Crystal record: Pd6PbSb (P4/mmm)

Pd6PbSb was built from Pd6InSb (P4/mmm; itself a constructed crystal) by replacing In by Pb.

Method
VASP relaxed the cell in r2SCAN, with PBE PAW potentials (Pd, Sb, Pb_d), a 450 eV cutoff, Gaussian smearing of 0.1 eV. That geometry also served for the hybrid HSE06 (VASP). A copy was also relaxed with PBEsol (VASP) and the machine-learned potential PET-OMAD-S.

Computing times, on virtual CPUs of a shared Intel Xeon server
Method | k-points | One run
r2SCAN (VASP) | 7×7×10 | not given
r2SCAN (GPAW) | 7×7×10 | 5.2 min on 8 CPUs
PBEsol (VASP) | 7×7×10 | not given
TPSS (VASP) | 7×7×10 | not given
HSE06 (VASP) | 6×6×8 | not given
PET-OMAD-S | n/a | under 1 s on 1 CPU
One run is the wall time to compute the 8-atom cell from scratch, at fixed geometry with those k-points, plus any analysis of its bands, orbitals and charges, which differs between methods. HSE06 (VASP) takes its exact exchange from every second k-point along each axis.

HSE06 tends to make a metal's bands too wide and its moments too large, so a GGA is often nearer to measurement. The density of states is a broadened average over interpolated bands, and can be 20% or more from the value at the Fermi level itself.

Structure
data_Pd6PbSb
_symmetry_space_group_name_H-M 'P4/mmm'
_symmetry_Int_Tables_number 123
_cell_length_a 5.743
_cell_length_b 5.743
_cell_length_c 4.029
_cell_angle_alpha 90
_cell_angle_beta 90
_cell_angle_gamma 90
loop_
_atom_site_label
_atom_site_fract_x
_atom_site_fract_y
_atom_site_fract_z
Pd1 0 0.5 0.5
Pd2 0.2541 0.2541 0
Pb1 0 0 0.5
Sb1 0.5 0.5 0.5

Stability
At 0 K, PET-OMAD-S finds no imaginary vibration in a supercell of 64 atoms.

Properties
Method | Formation energy (eV/atom) | Volume per atom (Å³) | Bulk modulus (GPa) | Density of states at E_F (states/eV per atom)
r2SCAN | −0.342 | 16.61 | n/a | 0.46
HSE06 | n/a | n/a | n/a | 0.30
PBEsol | −0.349 | 16.14 | n/a | 0.46
PET-OMAD-S | −0.355 | 16.16 | 149 | n/a

It has no band gap in r2SCAN, and the states at the Fermi level are mainly Pd d. It has none in HSE06 either.